Relaxed structures from a DFT study of Ni on Al's site at the 1/2⟨110⟩ edge dislocation in Al (Fm-3m)

They can include metastable forms and reference structures, such as a clean host or a free molecule. Learned potentials proposed many of the starting structures, and made any amorphous part.

The defect in the perfect supercell (Al287Ni), relaxed in PBEsol with the first 48 atoms held:
288
Lattice="22.7141 0 0 11.357 20.8642 0 0 0 9.8355" pbc="T T T"
Al 5.679 6.955 0
Al 8.518 6.955 0
Al 11.357 6.955 0
Al 14.196 6.955 0
Al 9.937 2.318 0.82
Al 18.455 9.273 0.82
Al 21.294 9.273 0.82
Al 24.134 9.273 0.82
Al 21.294 16.228 0.82
Al 8.518 4.637 1.639
Al 11.357 4.637 1.639
Al 19.875 11.591 1.639
Al 22.714 11.591 1.639
Al 9.937 0 2.459
Al 7.098 6.955 2.459
Al 9.937 6.955 2.459
Al 12.777 6.955 2.459
Al 21.294 13.91 2.459
Al 17.036 9.273 3.279
Al 19.875 9.273 3.279
Al 22.714 9.273 3.279
Al 25.553 9.273 3.279
Al 9.937 4.637 4.098
Al 21.294 11.591 4.098
Al 5.679 6.955 4.918
Al 8.518 6.955 4.918
Al 11.357 6.955 4.918
Al 14.196 6.955 4.918
Al 9.937 2.318 5.737
Al 18.455 9.273 5.737
Al 21.294 9.273 5.737
Al 24.134 9.273 5.737
Al 21.294 16.228 5.737
Al 8.518 4.637 6.557
Al 11.357 4.637 6.557
Al 19.875 11.591 6.557
Al 22.714 11.591 6.557
Al 9.937 0 7.377
Al 7.098 6.955 7.377
Al 9.937 6.955 7.377
Al 12.777 6.955 7.377
Al 21.294 13.91 7.377
Al 17.036 9.273 8.196
Al 19.875 9.273 8.196
Al 22.714 9.273 8.196
Al 25.553 9.273 8.196
Al 9.937 4.637 9.016
Al 21.294 11.591 9.016
Al 11.361 0 0.002
Al 14.206 -0.001 0.006
Al 17.039 6.951 0.003
Al 19.878 6.952 0.002
Al 22.714 6.953 0.002
Al 25.552 6.951 0.001
Al 22.715 13.912 0
Al 17.027 20.861 0
Al 1.409 2.302 0.818
Al 4.253 2.311 0.82
Al 7.095 2.316 0.82
Al 12.779 2.317 0.821
Al 15.623 2.312 0.823
Al 18.467 2.303 0.82
Al 21.296 2.289 0.816
Al 7.098 9.275 0.819
Al 9.936 9.276 0.818
Al 12.773 9.275 0.819
Al 15.615 9.274 0.819
Al 26.973 9.274 0.819
Al 12.781 16.224 0.821
Al 15.608 16.233 0.817
Al 18.45 16.23 0.816
Al 24.137 16.231 0.821
Al 26.978 16.233 0.821
Al 29.805 16.225 0.825
Al 9.936 16.3 0.772
Al 2.834 4.628 1.639
Al 5.675 4.633 1.638
Al 14.2 4.634 1.639
Al 17.043 4.628 1.641
Al 19.881 4.628 1.642
Al 22.711 4.629 1.641
Al 8.518 11.598 1.635
Al 11.353 11.599 1.635
Al 14.191 11.596 1.637
Al 17.031 11.593 1.638
Al 25.556 11.594 1.638
Al 28.396 11.595 1.638
Al 11.315 18.548 1.573
Al 14.164 18.541 1.63
Al 17.023 18.547 1.638
Al 19.87 18.545 1.637
Al 22.719 18.546 1.64
Al 25.564 18.548 1.644
Al 28.423 18.545 1.635
Al 31.277 18.55 1.576
Al 9.935 13.927 2.447
Al 12.752 20.85 2.447
Al 7.095 0 2.46
Al 12.78 0.001 2.463
Al 21.296 0.001 2.48
Al 4.258 6.953 2.459
Al 15.618 6.952 2.46
Al 18.459 6.95 2.461
Al 21.296 6.952 2.463
Al 24.132 6.951 2.461
Al 12.769 13.914 2.456
Al 15.608 13.913 2.455
Al 18.451 13.912 2.457
Al 24.136 13.913 2.459
Al 26.978 13.915 2.459
Al 29.817 13.915 2.46
Al 15.601 20.856 2.453
Al 26.985 20.859 2.46
Al 29.836 20.853 2.452
Al 2.832 2.309 3.277
Al 5.674 2.313 3.279
Al 8.516 2.317 3.28
Al 11.359 2.317 3.279
Al 14.2 2.313 3.282
Al 17.044 2.311 3.281
Al 19.879 2.311 3.283
Al 22.713 2.31 3.28
Al 5.68 9.275 3.276
Al 8.517 9.276 3.276
Al 11.354 9.276 3.276
Al 14.194 9.275 3.276
Al 11.349 16.243 3.251
Al 14.189 16.232 3.279
Al 17.029 16.231 3.276
Al 19.873 16.228 3.278
Al 22.714 16.227 3.278
Al 25.556 16.231 3.28
Al 28.399 16.232 3.286
Al 31.237 16.244 3.255
Al 4.255 4.633 4.099
Al 7.095 4.633 4.098
Al 12.78 4.635 4.098
Al 15.622 4.633 4.1
Al 18.46 4.633 4.101
Al 21.297 4.627 4.103
Al 24.131 4.633 4.099
Al 7.101 11.595 4.097
Al 9.935 11.601 4.093
Al 12.771 11.595 4.096
Al 15.61 11.595 4.097
Al 18.452 11.593 4.099
Al 24.137 11.595 4.098
Al 26.977 11.595 4.098
Al 12.759 18.546 4.095
Al 15.607 18.544 4.095
Al 18.451 18.546 4.097
Al 21.294 18.546 4.098
Al 24.137 18.547 4.1
Al 26.982 18.548 4.102
Al 29.83 18.546 4.101
Al 32.651 18.546 4.098
Al 8.517 0.001 4.918
Al 11.358 0.001 4.919
Al 17.038 6.953 4.92
Al 19.878 6.952 4.92
Al 22.715 6.952 4.921
Al 25.552 6.953 4.92
Al 8.518 13.918 4.915
Al 11.352 13.917 4.913
Al 14.188 13.917 4.916
Al 17.032 13.915 4.915
Al 19.873 13.911 4.917
Al 22.715 13.911 4.917
Al 25.557 13.914 4.917
Al 28.399 13.918 4.919
Al 11.352 20.847 4.941
Al 31.24 20.848 4.945
Al 14.189 20.86 4.91
Al 17.032 20.862 4.916
Al 25.559 20.861 4.921
Al 28.4 20.859 4.918
Al 1.414 2.313 5.736
Al 4.253 2.313 5.737
Al 7.095 2.315 5.738
Al 12.781 2.316 5.74
Al 15.624 2.315 5.742
Al 18.463 2.313 5.741
Al 21.296 2.3 5.749
Al 7.1 9.277 5.736
Al 9.936 9.276 5.734
Al 12.773 9.278 5.735
Al 15.613 9.275 5.737
Al 26.974 9.275 5.737
Al 9.936 16.227 5.715
Al 12.752 16.239 5.745
Al 15.602 16.233 5.737
Al 18.451 16.227 5.734
Al 24.136 16.228 5.737
Al 26.987 16.236 5.743
Al 29.837 16.242 5.749
Al 2.836 4.633 6.558
Al 5.676 4.633 6.558
Al 14.2 4.634 6.559
Al 17.041 4.632 6.56
Al 19.879 4.628 6.562
Al 22.713 4.63 6.561
Al 8.521 11.599 6.555
Al 11.35 11.6 6.555
Al 14.189 11.6 6.555
Al 17.032 11.594 6.557
Al 25.556 11.595 6.558
Al 28.398 11.6 6.558
Al 11.311 18.542 6.62
Al 14.165 18.548 6.561
Al 17.024 18.544 6.553
Al 19.869 18.547 6.556
Al 22.719 18.547 6.559
Al 25.565 18.546 6.558
Al 31.274 18.543 6.623
Al 28.424 18.551 6.567
Al 1.425 0.003 7.371
Al 12.781 -0.002 7.38
Al 18.451 0.003 7.376
Al 4.259 6.954 7.377
Al 15.617 6.954 7.377
Al 18.459 6.953 7.377
Al 21.296 6.952 7.378
Al 24.133 6.953 7.377
Al 9.935 13.94 7.38
Al 12.764 13.924 7.376
Al 15.608 13.916 7.374
Al 18.452 13.911 7.376
Al 24.136 13.912 7.377
Al 26.978 13.917 7.377
Al 29.822 13.925 7.378
Al 32.652 20.791 7.425
Al 15.61 20.859 7.375
Al 18.451 20.861 7.375
Al 26.981 20.859 7.38
Al 2.835 2.314 8.198
Al 5.674 2.313 8.198
Al 8.516 2.317 8.197
Al 11.358 2.317 8.198
Al 14.202 2.315 8.201
Al 17.041 2.314 8.201
Al 19.884 2.289 8.2
Al 22.708 2.288 8.201
Al 5.68 9.277 8.196
Al 8.518 9.275 8.194
Al 11.353 9.277 8.194
Al 14.193 9.277 8.194
Al 14.167 16.24 8.198
Al 17.026 16.229 8.191
Al 19.871 16.228 8.194
Al 22.717 16.23 8.198
Al 25.561 16.231 8.197
Al 28.42 16.243 8.2
Al 11.311 16.292 8.216
Al 31.274 16.296 8.216
Al 4.257 4.633 9.018
Al 7.096 4.635 9.016
Al 12.778 4.636 9.017
Al 15.619 4.635 9.019
Al 18.463 4.628 9.017
Al 21.297 4.623 9.018
Al 24.128 4.628 9.015
Al 7.103 11.6 9.017
Al 9.935 11.607 9.014
Al 12.769 11.6 9.015
Al 15.613 11.593 9.012
Al 18.453 11.592 9.015
Al 24.135 11.593 9.015
Al 26.975 11.595 9.014
Al 12.688 18.545 9.017
Al 15.593 18.546 9.013
Al 18.444 18.546 9.012
Al 21.294 18.546 9.016
Al 24.144 18.546 9.019
Al 26.996 18.546 9.019
Al 29.901 18.546 9.015
Ni 32.654 18.541 9.016
Al 8.523 13.941 9.831
Al 11.348 13.939 9.832
Al 14.192 13.913 9.832
Al 17.029 13.912 9.831
Al 19.873 13.911 9.834
Al 25.557 13.915 9.834
Al 28.396 13.914 9.833
Al 14.168 20.849 9.832
Al 31.277 20.799 9.816
Al 34.028 20.796 9.816
Al 19.871 20.862 9.834
Al 28.421 20.852 9.834
